Relaxed structures: Fm-3m CrN(100) on F-43m SiGe(110)

4 cells of CrN(100) on 3 of SiGe(110), with [01-1] along [001]; the film is strained by −1.8% and −4.1% in the plane and +3.2% along its normal. The learned potential PET-MAD placed the film on the substrate, for up to three pairs of terminations. DFT then relaxed up to 6 Å on each side of the interface, with the rest of the substrate held and the rest of the film rigid, and the same atoms of each slab alone.

The strained slab of Fm-3m CrN(100) alone (88 Cr and 88 N atoms), relaxed in r2SCAN+rVV10:
176
Lattice="0 5.5305 0 -11.7319 0 0 0 0 34.56" pbc="T T F"
Cr -9.628 0.663 6.811
Cr -6.695 0.663 6.811
Cr -3.762 0.663 6.811
Cr -0.829 0.663 6.811
N -11.094 2.058 6.752
N -8.161 2.058 6.752
N -5.228 2.058 6.752
N -2.295 2.058 6.752
Cr -9.628 3.428 6.811
Cr -6.695 3.428 6.811
Cr -3.762 3.428 6.811
Cr -0.829 3.428 6.811
N -11.094 4.824 6.752
N -8.161 4.824 6.752
N -5.228 4.824 6.752
N -2.295 4.824 6.752
N -9.628 0.797 8.803
N -6.695 0.797 8.803
N -3.762 0.797 8.803
N -0.829 0.797 8.803
Cr -11.094 2.162 8.829
Cr -8.161 2.162 8.829
Cr -5.228 2.162 8.829
Cr -2.295 2.162 8.829
N -9.628 3.562 8.803
N -6.695 3.562 8.803
N -3.762 3.562 8.803
N -0.829 3.562 8.803
Cr -11.094 4.927 8.829
Cr -8.161 4.927 8.829
Cr -5.228 4.927 8.829
Cr -2.295 4.927 8.829
Cr -9.628 0.885 10.928
Cr -6.695 0.885 10.928
Cr -3.762 0.885 10.928
Cr -0.829 0.885 10.928
N -11.094 2.271 10.923
N -8.161 2.271 10.923
N -5.228 2.271 10.923
N -2.295 2.271 10.923
Cr -9.628 3.65 10.928
Cr -6.695 3.65 10.928
Cr -3.762 3.65 10.928
Cr -0.829 3.65 10.928
N -11.094 5.036 10.923
N -8.161 5.036 10.923
N -5.228 5.036 10.923
N -2.295 5.036 10.923
N -9.628 0.994 13.002
N -6.695 0.994 13.002
N -3.762 0.994 13.002
N -0.829 0.994 13.002
Cr -11.094 2.377 13.002
Cr -8.161 2.377 13.002
Cr -5.228 2.377 13.002
Cr -2.295 2.377 13.002
N -9.628 3.759 13.002
N -6.695 3.759 13.002
N -3.762 3.759 13.002
N -0.829 3.759 13.002
Cr -11.094 5.142 13.002
Cr -8.161 5.142 13.002
Cr -5.228 5.142 13.002
Cr -2.295 5.142 13.002
Cr -9.628 1.094 15.141
Cr -6.695 1.094 15.141
Cr -3.762 1.094 15.141
Cr -0.829 1.094 15.141
N -11.094 2.477 15.141
N -8.161 2.477 15.141
N -5.228 2.477 15.141
N -2.295 2.477 15.141
Cr -9.628 3.86 15.141
Cr -6.695 3.86 15.141
Cr -3.762 3.86 15.141
Cr -0.829 3.86 15.141
N -11.094 5.242 15.141
N -8.161 5.242 15.141
N -5.228 5.242 15.141
N -2.295 5.242 15.141
N -9.628 1.194 17.28
N -6.695 1.194 17.28
N -3.762 1.194 17.28
N -0.829 1.194 17.28
Cr -11.094 2.577 17.28
Cr -8.161 2.577 17.28
Cr -5.228 2.577 17.28
Cr -2.295 2.577 17.28
N -9.628 3.96 17.28
N -6.695 3.96 17.28
N -3.762 3.96 17.28
N -0.829 3.96 17.28
Cr -11.094 5.342 17.28
Cr -8.161 5.342 17.28
Cr -5.228 5.342 17.28
Cr -2.295 5.342 17.28
Cr -9.628 1.295 19.419
Cr -6.695 1.295 19.419
Cr -3.762 1.295 19.419
Cr -0.829 1.295 19.419
N -11.094 2.677 19.419
N -8.161 2.677 19.419
N -5.228 2.677 19.419
N -2.295 2.677 19.419
Cr -9.628 4.06 19.419
Cr -6.695 4.06 19.419
Cr -3.762 4.06 19.419
Cr -0.829 4.06 19.419
N -11.094 5.442 19.419
N -8.161 5.442 19.419
N -5.228 5.442 19.419
N -2.295 5.442 19.419
Cr -11.094 0.012 21.558
Cr -8.161 0.012 21.558
Cr -5.228 0.012 21.558
Cr -2.295 0.012 21.558
N -9.628 1.395 21.558
N -6.695 1.395 21.558
N -3.762 1.395 21.558
N -0.829 1.395 21.558
Cr -11.094 2.777 21.558
Cr -8.161 2.777 21.558
Cr -5.228 2.777 21.558
Cr -2.295 2.777 21.558
N -9.628 4.16 21.558
N -6.695 4.16 21.558
N -3.762 4.16 21.558
N -0.829 4.16 21.558
N -11.094 0.112 23.696
N -8.161 0.112 23.696
N -5.228 0.112 23.696
N -2.295 0.112 23.696
Cr -9.628 1.495 23.696
Cr -6.695 1.495 23.696
Cr -3.762 1.495 23.696
Cr -0.829 1.495 23.696
N -11.094 2.877 23.696
N -8.161 2.877 23.696
N -5.228 2.877 23.696
N -2.295 2.877 23.696
Cr -9.628 4.26 23.696
Cr -6.695 4.26 23.696
Cr -3.762 4.26 23.696
Cr -0.829 4.26 23.696
Cr -11.094 0.212 25.835
Cr -8.161 0.212 25.835
Cr -5.228 0.212 25.835
Cr -2.295 0.212 25.835
N -9.628 1.595 25.835
N -6.695 1.595 25.835
N -3.762 1.595 25.835
N -0.829 1.595 25.835
Cr -11.094 2.978 25.835
Cr -8.161 2.978 25.835
Cr -5.228 2.978 25.835
Cr -2.295 2.978 25.835
N -9.628 4.36 25.835
N -6.695 4.36 25.835
N -3.762 4.36 25.835
N -0.829 4.36 25.835
N -11.094 0.312 27.974
N -8.161 0.312 27.974
N -5.228 0.312 27.974
N -2.295 0.312 27.974
Cr -9.628 1.695 27.974
Cr -6.695 1.695 27.974
Cr -3.762 1.695 27.974
Cr -0.829 1.695 27.974
N -11.094 3.078 27.974
N -8.161 3.078 27.974
N -5.228 3.078 27.974
N -2.295 3.078 27.974
Cr -9.628 4.46 27.974
Cr -6.695 4.46 27.974
Cr -3.762 4.46 27.974
Cr -0.829 4.46 27.974
